Relaxed crystal structures

AuScTe (R-3m), relaxed in r2SCAN:
{"group": "R-3m", "cell": {"a": 4.283, "c": 32.027}, "sites": [["Sc", "6c", 0, 0, 0.4011], ["Au", "6c", 0, 0, 0.3112], ["Te", "6c", 0, 0, 0.1118]]}

CsScSn (P4/nmm), relaxed in r2SCAN:
{"group": "P4/nmm", "origin": 2, "cell": {"a": 5.199, "c": 8.78}, "sites": [["Sc", "2a", 0.75, 0.25, 0], ["Sn", "2c", 0.25, 0.25, 0.1577], ["Cs", "2c", 0.25, 0.25, 0.6339]]}

CsScPb (P4/nmm), relaxed in r2SCAN:
{"group": "P4/nmm", "origin": 2, "cell": {"a": 5.243, "c": 8.79}, "sites": [["Sc", "2a", 0.75, 0.25, 0], ["Pb", "2c", 0.25, 0.25, 0.1593], ["Cs", "2c", 0.25, 0.25, 0.6332]]}

CsScSn (P63/mmc), relaxed in r2SCAN:
{"group": "P6_3/mmc", "cell": {"a": 4.977, "c": 12.605}, "sites": [["Cs", "2a", 0, 0, 0], ["Sc", "2d", "1/3", "2/3", 0.75], ["Sn", "2c", "1/3", "2/3", 0.25]]}

KScPb (F-43m), relaxed in r2SCAN:
{"group": "F-43m", "cell": {"a": 7.527}, "sites": [["Sc", "4a", 0, 0, 0], ["Pb", "4c", 0.25, 0.25, 0.25], ["K", "4b", 0.5, 0.5, 0.5]]}

RbScPb (P4/nmm), relaxed in r2SCAN:
{"group": "P4/nmm", "origin": 2, "cell": {"a": 5.213, "c": 8.354}, "sites": [["Sc", "2a", 0.75, 0.25, 0], ["Pb", "2c", 0.25, 0.25, 0.1693], ["Rb", "2c", 0.25, 0.25, 0.6355]]}
